Relaxed surfaces of Cd2SeS (R3m)

Miller indices refer to the conventional cell with roughly a = 4.2 Å, c = 20.5 Å. A slab's termination, or an adsorbate's site, needn't be the most stable one. Unless it was free, the lattice is the bulk crystal's, which may come from another functional.

A (11-20) slab (14 Cd, 7 S and 7 Se atoms), relaxed in r2SCAN+rVV10:
28
Lattice="7.3144 0 0 2.4381 6.9079 0 0 0 27.0489" pbc="T T F"
Se 4.941 5.987 6.864
S 7.315 2.56 7.161
Cd 0.299 0.159 7.603
Cd 5.139 3.576 7.76
Cd 6.008 6.853 9.102
Cd 1.158 3.273 9.274
Se 8.466 5.919 9.291
S 3.587 2.477 9.379
Se 4.845 5.929 11.335
S 7.26 2.494 11.418
Cd 9.697 6.865 11.423
Cd 4.827 3.277 11.477
S 3.577 2.467 13.524
Cd 8.465 3.267 13.524
Se 8.469 5.91 13.524
Cd 6.005 6.833 13.524
S 7.26 2.494 15.631
Cd 4.827 3.277 15.572
Cd 9.697 6.865 15.626
Se 4.845 5.929 15.714
S 3.587 2.477 17.67
Cd 1.158 3.273 17.775
Se 8.466 5.919 17.758
Cd 6.008 6.853 17.947
Cd 5.139 3.576 19.289
Cd 0.299 0.159 19.446
S 7.315 2.56 19.888
Se 4.941 5.987 20.184

A (01-18) slab (14 Cd, 7 S and 7 Se atoms), relaxed in r2SCAN+rVV10 with the first 12 atoms held:
28
Lattice="4.223 0 0 0 11.9512 0 0 0 27.1818" pbc="T T F"
Cd 0 11.891 11.418
Se 2.111 4.451 11.46
Cd 0 5.999 11.536
S 2.111 10.447 11.489
Cd 2.111 8.906 13.532
Se 0 1.466 13.574
S 0 7.462 13.603
Cd 2.111 3.015 13.65
Cd 0 5.922 15.646
S 2.111 4.478 15.716
Se 2.111 10.433 15.688
Cd 0 0.03 15.764
Se 2.111 10.375 6.987
S 2.111 4.314 7.177
Cd 0 11.636 7.699
Cd 0 5.46 7.769
Cd 2.111 2.923 9.268
Cd 2.111 9.099 9.288
S 0 1.488 9.404
Se 0 7.509 9.37
S 0 1.584 17.752
Cd 2.111 3.026 17.849
Se 0 7.441 17.827
Cd 2.111 9.028 17.96
Cd 0 11.643 19.383
Cd 0 5.482 19.512
S 2.111 10.514 19.988
Se 2.111 4.198 20.202

A (01-15) slab (12 Cd, 6 S and 6 Se atoms), relaxed in r2SCAN+rVV10 with the first 10 atoms held:
24
Lattice="4.223 0 0 2.1115 9.2126 0 0 0 29.7667" pbc="T T F"
S 4.223 8.695 11.608
Cd 2.111 4.377 12.675
Se 4.223 2.852 12.955
Cd 4.223 7.664 13.95
S 2.111 6.276 14.35
Cd 4.223 1.957 15.417
Se 2.111 0.433 15.698
Cd 2.111 5.245 16.692
S 4.223 3.856 17.092
Cd 4.223 8.75 18.159
Se 4.223 7.523 7.179
Cd 2.111 8.877 7.636
S 4.223 1.826 8.876
Cd 2.111 3.115 9.159
Cd 4.223 6.939 9.765
Se 2.111 5.419 10.214
Cd 4.223 0.827 11.367
Se 2.111 7.197 18.464
S 2.111 1.568 19.634
Cd 4.223 3.026 19.586
Cd 2.111 6.234 21.068
Se 4.223 4.733 21.489
Cd 2.111 0.051 21.652
S 2.111 8.338 22.479
